Relaxed structures from a DFT study of Co on Nb's site in Nb (Im-3m)

They can include metastable forms and reference structures, such as a clean host or a free molecule. Learned potentials proposed many of the starting structures, and made any amorphous part.

A periodic cell (CoNb215, net moment 0.3 μB), relaxed in r2SCAN:
216
Lattice="-9.9131 9.9131 9.9131 9.9131 -9.9131 9.9131 9.9131 9.9131 -9.9131" pbc="T T T"
Nb 8.302 8.302 -8.302
Nb 6.613 6.613 -6.613
Nb 9.913 6.62 -6.62
Nb 6.62 9.913 -6.62
Nb 4.957 4.957 -4.957
Nb 8.26 4.961 -4.961
Nb 11.566 4.961 -4.961
Nb 4.961 8.26 -4.961
Nb 8.263 8.263 -4.979
Nb 4.961 11.566 -4.961
Nb 3.3 3.3 -3.3
Nb 6.604 3.303 -3.303
Nb 9.913 3.304 -3.304
Nb 13.223 3.303 -3.303
Nb 3.303 6.604 -3.303
Nb 6.61 6.61 -3.309
Nb 9.913 6.612 -3.313
Nb 3.304 9.913 -3.304
Nb 6.612 9.913 -3.313
Nb 3.303 13.223 -3.303
Nb 8.258 1.653 -1.653
Nb 11.568 1.653 -1.653
Nb 4.952 4.952 -1.653
Nb 8.259 4.957 -1.654
Nb 11.567 4.957 -1.654
Nb 1.653 8.258 -1.653
Nb 4.957 8.259 -1.654
Nb 8.26 8.26 -1.655
Nb 1.653 11.568 -1.653
Nb 4.957 11.567 -1.654
Nb 1.612 1.612 -1.612
Nb 4.934 1.65 -1.65
Nb 14.892 1.65 -1.65
Nb 1.65 4.934 -1.65
Nb 1.65 14.892 -1.65
Co 0 0 0
Nb 3.297 0 0
Nb 6.613 0 0
Nb 9.913 0 0
Nb 13.213 0 0
Nb 16.529 0 0
Nb 0 3.297 0
Nb 3.294 3.294 0
Nb 6.6 3.301 0
Nb 9.913 3.305 0
Nb 13.226 3.301 0
Nb 0 6.613 0
Nb 3.301 6.6 0
Nb 6.609 6.609 0
Nb 9.913 6.608 0
Nb 0 9.913 0
Nb 3.305 9.913 0
Nb 6.608 9.913 0
Nb 0 13.213 0
Nb 3.301 13.226 0
Nb 0 16.529 0
Nb 1.612 -1.612 1.612
Nb 4.934 -1.65 1.65
Nb 14.892 -1.65 1.65
Nb -1.612 1.612 1.612
Nb 1.612 1.612 1.612
Nb 4.934 1.65 1.65
Nb 14.892 1.65 1.65
Nb -1.65 4.934 1.65
Nb 1.65 4.934 1.65
Nb -1.65 14.892 1.65
Nb 1.65 14.892 1.65
Nb 8.258 -1.653 1.653
Nb 11.568 -1.653 1.653
Nb 8.258 1.653 1.653
Nb 11.568 1.653 1.653
Nb 4.952 4.952 1.653
Nb 8.259 4.957 1.654
Nb 11.567 4.957 1.654
Nb -1.653 8.258 1.653
Nb 1.653 8.258 1.653
Nb 4.957 8.259 1.654
Nb 8.26 8.26 1.655
Nb -1.653 11.568 1.653
Nb 1.653 11.568 1.653
Nb 4.957 11.567 1.654
Nb 3.3 -3.3 3.3
Nb 6.604 -3.303 3.303
Nb 9.913 -3.304 3.304
Nb 13.223 -3.303 3.303
Nb 0 0 3.297
Nb 3.294 0 3.294
Nb 6.6 0 3.301
Nb 9.913 0 3.305
Nb 13.226 0 3.301
Nb -3.3 3.3 3.3
Nb 0 3.294 3.294
Nb 3.3 3.3 3.3
Nb 6.604 3.303 3.303
Nb 9.913 3.304 3.304
Nb 13.223 3.303 3.303
Nb -3.303 6.604 3.303
Nb 0 6.6 3.301
Nb 3.303 6.604 3.303
Nb 6.61 6.61 3.309
Nb 9.913 6.612 3.313
Nb -3.304 9.913 3.304
Nb 0 9.913 3.305
Nb 3.304 9.913 3.304
Nb 6.612 9.913 3.313
Nb -3.303 13.223 3.303
Nb 0 13.226 3.301
Nb 3.303 13.223 3.303
Nb 1.65 -1.65 4.934
Nb -1.65 1.65 4.934
Nb 1.65 1.65 4.934
Nb 4.957 -4.957 4.957
Nb 8.26 -4.961 4.961
Nb 11.566 -4.961 4.961
Nb 4.952 -1.653 4.952
Nb 8.259 -1.654 4.957
Nb 11.567 -1.654 4.957
Nb 4.952 1.653 4.952
Nb 8.259 1.654 4.957
Nb 11.567 1.654 4.957
Nb -4.957 4.957 4.957
Nb -1.653 4.952 4.952
Nb 1.653 4.952 4.952
Nb 4.957 4.957 4.957
Nb 8.26 4.961 4.961
Nb 11.566 4.961 4.961
Nb -4.961 8.26 4.961
Nb -1.654 8.259 4.957
Nb 1.654 8.259 4.957
Nb 4.961 8.26 4.961
Nb 8.263 8.263 4.979
Nb -4.961 11.566 4.961
Nb -1.654 11.567 4.957
Nb 1.654 11.567 4.957
Nb 4.961 11.566 4.961
Nb 6.613 -6.613 6.613
Nb 9.913 -6.62 6.62
Nb 3.303 -3.303 6.604
Nb 6.61 -3.309 6.61
Nb 9.913 -3.313 6.612
Nb 0 0 6.613
Nb 3.301 0 6.6
Nb 6.609 0 6.609
Nb 9.913 0 6.608
Nb -3.303 3.303 6.604
Nb 0 3.301 6.6
Nb 3.303 3.303 6.604
Nb 6.61 3.309 6.61
Nb 9.913 3.313 6.612
Nb -6.613 6.613 6.613
Nb -3.309 6.61 6.61
Nb 0 6.609 6.609
Nb 3.309 6.61 6.61
Nb 6.613 6.613 6.613
Nb 9.913 6.62 6.62
Nb -6.62 9.913 6.62
Nb -3.313 9.913 6.612
Nb 0 9.913 6.608
Nb 3.313 9.913 6.612
Nb 6.62 9.913 6.62
Nb 8.302 -8.302 8.302
Nb 4.961 -4.961 8.26
Nb 8.263 -4.979 8.263
Nb 1.653 -1.653 8.258
Nb 4.957 -1.654 8.259
Nb 8.26 -1.655 8.26
Nb -1.653 1.653 8.258
Nb 1.653 1.653 8.258
Nb 4.957 1.654 8.259
Nb 8.26 1.655 8.26
Nb -4.961 4.961 8.26
Nb -1.654 4.957 8.259
Nb 1.654 4.957 8.259
Nb 4.961 4.961 8.26
Nb 8.263 4.979 8.263
Nb -8.302 8.302 8.302
Nb -4.979 8.263 8.263
Nb -1.655 8.26 8.26
Nb 1.655 8.26 8.26
Nb 4.979 8.263 8.263
Nb 8.302 8.302 8.302
Nb 6.62 -6.62 9.913
Nb 3.304 -3.304 9.913
Nb 6.612 -3.313 9.913
Nb 0 0 9.913
Nb 3.305 0 9.913
Nb 6.608 0 9.913
Nb -3.304 3.304 9.913
Nb 0 3.305 9.913
Nb 3.304 3.304 9.913
Nb 6.612 3.313 9.913
Nb -6.62 6.62 9.913
Nb -3.313 6.612 9.913
Nb 0 6.608 9.913
Nb 3.313 6.612 9.913
Nb 6.62 6.62 9.913
Nb 4.961 -4.961 11.566
Nb 1.653 -1.653 11.568
Nb 4.957 -1.654 11.567
Nb -1.653 1.653 11.568
Nb 1.653 1.653 11.568
Nb 4.957 1.654 11.567
Nb -4.961 4.961 11.566
Nb -1.654 4.957 11.567
Nb 1.654 4.957 11.567
Nb 4.961 4.961 11.566
Nb 3.303 -3.303 13.223
Nb 0 0 13.213
Nb 3.301 0 13.226
Nb -3.303 3.303 13.223
Nb 0 3.301 13.226
Nb 3.303 3.303 13.223
Nb 1.65 -1.65 14.892
Nb -1.65 1.65 14.892
Nb 1.65 1.65 14.892
Nb 0 0 16.529
